Relaxed structures: I4/mmm Y2BiO2(001) on P63mc MgTe(11-20)

4 cells of Y2BiO2(001) on 1 of MgTe(11-20), with [100] along [0001]; the film is strained by +2.3% and −3.6% in the plane and +0.6% along its normal. The learned potential PET-MAD placed the film on the substrate, for up to three pairs of terminations. DFT then relaxed up to 6 Å on each side of the interface, with the rest of the substrate held and the rest of the film rigid, and the same atoms of each slab alone.

The interface (8 Bi, 16 Mg, 16 O, 16 Te and 16 Y atoms), relaxed in r2SCAN+rVV10:
72
Lattice="7.4361 0 0 0 7.8884 0 0 0 43.2" pbc="T T F"
Te 4.574 1.471 6.595
Te 0.86 6.427 6.598
Mg 7.114 0.871 7.316
Mg 3.399 7.025 7.318
Mg 3.771 2.609 8.981
Mg 0.056 5.284 8.979
Te 4.671 5.275 9.049
Te 0.951 2.617 9.052
Mg 0.02 1.315 11.328
Te 4.665 1.315 11.328
Te 0.947 6.574 11.328
Mg 3.738 6.574 11.328
Te 0.947 2.63 13.605
Mg 3.738 2.63 13.605
Mg 0.02 5.259 13.605
Te 4.665 5.259 13.605
Mg 0.02 1.315 15.883
Te 4.665 1.315 15.883
Te 0.947 6.574 15.883
Mg 3.738 6.574 15.883
Mg 3.686 2.677 18.096
Mg 7.405 5.211 18.096
Te 0.911 2.607 18.208
Te 4.629 5.281 18.207
Te 4.676 1.316 20.28
Te 0.958 6.571 20.281
Mg 0.022 1.294 20.528
Mg 3.74 6.592 20.528
Mg 4.176 2.06 22.906
Mg 0.453 5.826 22.906
Te 0.539 2.022 23.22
Te 4.261 5.864 23.219
Y 6.086 0.003 25.284
Y 2.368 3.949 25.293
Y 6.086 3.94 25.293
Y 2.368 7.886 25.283
O 2.362 1.969 26.345
O 2.373 5.92 26.349
O 6.08 5.92 26.346
O 0.509 0.001 26.446
O 6.091 1.968 26.35
O 4.226 7.887 26.446
O 0.509 3.942 26.458
O 4.226 3.946 26.458
Y 0.51 1.969 27.518
Y 4.224 1.97 27.503
Y 0.507 5.919 27.503
Y 4.228 5.92 27.518
Bi 2.365 0 29.776
Bi 6.083 0 29.776
Bi 2.365 3.945 29.776
Bi 6.083 3.945 29.776
Y 0.497 1.973 31.987
Y 4.215 1.973 31.987
Y 0.497 5.917 31.987
Y 4.215 5.917 31.987
O 0.498 0.001 33.032
O 4.216 0.001 33.032
O 0.498 3.945 33.032
O 4.216 3.945 33.032
O 2.357 1.972 33.142
O 6.075 1.972 33.142
O 2.357 5.916 33.142
O 6.075 5.916 33.142
Y 2.355 0 34.215
Y 6.073 0 34.215
Y 2.355 3.944 34.215
Y 6.073 3.944 34.215
Bi 0.499 1.971 36.682
Bi 4.217 1.971 36.682
Bi 0.499 5.915 36.682
Bi 4.217 5.915 36.682

The strained slab of I4/mmm Y2BiO2(001) alone (8 Bi, 16 O and 16 Y atoms), relaxed in r2SCAN+rVV10:
40
Lattice="7.4361 0 0 0 7.8884 0 0 0 25.6" pbc="T T F"
Y 2.35 0 7.227
Y 6.068 0 7.227
Y 2.351 3.945 7.227
Y 6.067 3.945 7.227
O 2.35 1.973 8.128
O 6.068 1.973 8.128
O 2.35 5.917 8.129
O 6.068 5.917 8.129
O 0.491 0 8.273
O 4.209 0 8.274
O 0.491 3.945 8.272
O 4.209 3.944 8.274
Y 0.491 1.973 9.45
Y 4.209 1.972 9.451
Y 0.491 5.917 9.45
Y 4.209 5.917 9.451
Bi 2.352 3.943 11.489
Bi 6.07 3.943 11.489
Bi 2.352 7.888 11.489
Bi 6.07 7.888 11.489
Y 0.483 1.972 13.7
Y 4.201 1.972 13.7
Y 0.483 5.916 13.7
Y 4.201 5.916 13.7
O 0.485 0 14.744
O 4.203 0 14.744
O 0.485 3.944 14.744
O 4.203 3.944 14.744
O 2.344 1.971 14.855
O 6.062 1.971 14.855
O 2.344 5.915 14.855
O 6.062 5.915 14.855
Y 2.341 3.943 15.928
Y 6.059 3.943 15.928
Y 2.341 7.887 15.928
Y 6.059 7.887 15.928
Bi 0.486 1.97 18.394
Bi 4.204 1.97 18.394
Bi 0.486 5.914 18.394
Bi 4.204 5.914 18.394

The interface (8 Bi, 16 Mg, 16 O, 16 Te and 16 Y atoms), relaxed in r2SCAN+rVV10:
72
Lattice="7.4361 0 0 0 7.8884 0 0 0 43.2" pbc="T T F"
Te 4.574 1.471 6.647
Te 0.86 6.427 6.651
Mg 7.114 0.871 7.368
Mg 3.399 7.025 7.37
Mg 3.771 2.609 9.033
Mg 0.056 5.284 9.031
Te 0.951 2.617 9.104
Te 4.671 5.275 9.101
Mg 0.02 1.315 11.38
Te 4.665 1.315 11.38
Te 0.947 6.574 11.38
Mg 3.738 6.574 11.38
Te 0.947 2.63 13.658
Mg 3.738 2.63 13.658
Mg 0.02 5.259 13.658
Te 4.665 5.259 13.658
Mg 0.02 1.315 15.935
Te 4.665 1.315 15.935
Te 0.947 6.574 15.935
Mg 3.738 6.574 15.935
Mg 3.696 2.575 18.233
Te 0.903 2.656 18.211
Te 4.625 5.204 18.189
Mg 7.42 5.292 18.233
Te 4.561 1.181 20.505
Mg 7.344 1.383 20.477
Mg 3.609 6.456 20.45
Te 0.832 6.644 20.538
Te 4.505 5.029 22.636
Mg 3.506 2.457 22.726
Te 0.769 2.741 22.713
Mg 7.25 5.318 22.758
Bi 2.88 6.379 25.029
Bi 6.685 1.086 25.087
Bi 3.529 1.574 25.557
Bi 7.163 5.859 25.644
Y 1.369 3.737 27.825
Y 5.098 3.688 27.825
Y 5.081 7.649 27.909
Y 1.353 7.662 27.918
O 1.363 1.769 28.883
O 5.096 1.754 28.921
O 1.377 5.668 28.928
O 5.081 5.655 28.885
O 3.231 3.716 28.953
O 6.95 3.707 28.968
O 3.226 7.655 29.062
O 6.943 7.657 29.077
Y 3.223 1.762 30.08
Y 6.951 1.76 30.1
Y 3.234 5.663 30.096
Y 6.939 5.661 30.089
Bi 1.367 3.712 32.245
Bi 5.085 3.712 32.245
Bi 1.367 7.656 32.245
Bi 5.085 7.656 32.245
Y 3.221 1.742 34.306
Y 6.939 1.742 34.306
Y 3.221 5.686 34.306
Y 6.939 5.686 34.306
O 3.223 3.714 35.478
O 6.941 3.714 35.478
O 3.223 7.659 35.478
O 6.941 7.659 35.478
O 1.365 1.741 35.605
O 5.083 1.741 35.605
O 1.365 5.686 35.605
O 5.083 5.686 35.605
Y 1.364 3.714 36.527
Y 5.082 3.714 36.527
Y 1.364 7.659 36.527
Y 5.082 7.659 36.527

The strained slab of I4/mmm Y2BiO2(001) alone (8 Bi, 16 O and 16 Y atoms), relaxed in r2SCAN+rVV10:
40
Lattice="7.4361 0 0 0 7.8884 0 0 0 25.6" pbc="T T F"
Bi 3.414 5.199 7.127
Bi 6.638 5.201 7.144
Bi 2.923 2.037 7.176
Bi 7.13 2.039 7.158
Y 5.016 7.636 9.724
Y 1.297 7.683 9.726
Y 1.298 3.698 9.782
Y 5.016 3.706 9.788
O 1.298 1.717 10.818
O 5.017 1.706 10.778
O 1.298 5.705 10.761
O 5.016 5.696 10.803
O 3.158 7.65 10.852
O 6.874 7.65 10.852
O 3.155 3.704 10.953
O 6.877 3.704 10.953
Y 3.164 1.718 11.979
Y 6.868 1.718 11.98
Y 3.149 5.693 11.969
Y 6.883 5.692 11.969
Bi 1.3 3.704 14.132
Bi 5.018 3.704 14.132
Bi 1.3 7.648 14.132
Bi 5.018 7.648 14.132
Y 3.154 1.734 16.193
Y 6.872 1.734 16.193
Y 3.154 5.678 16.193
Y 6.872 5.678 16.193
O 3.156 3.707 17.365
O 6.874 3.707 17.365
O 3.156 7.651 17.365
O 6.874 7.651 17.365
O 1.298 1.734 17.491
O 5.016 1.734 17.491
O 1.298 5.678 17.491
O 5.016 5.678 17.491
Y 1.298 3.707 18.413
Y 5.016 3.707 18.413
Y 1.298 7.651 18.413
Y 5.016 7.651 18.413
